Relaxed crystal structures

FeCo4Ni4 (P-3m1), relaxed in r2SCAN:
{"group": "P-3m1", "cell": {"a": 2.475, "c": 18.26}, "sites": [["Fe", "1a", 0, 0, 0], ["Ni", "2d", "1/3", "2/3", 0.1123], ["Ni", "2d", "1/3", "2/3", 0.7763], ["Co", "2c", 0, 0, 0.334], ["Co", "2d", "1/3", "2/3", 0.4443]]}
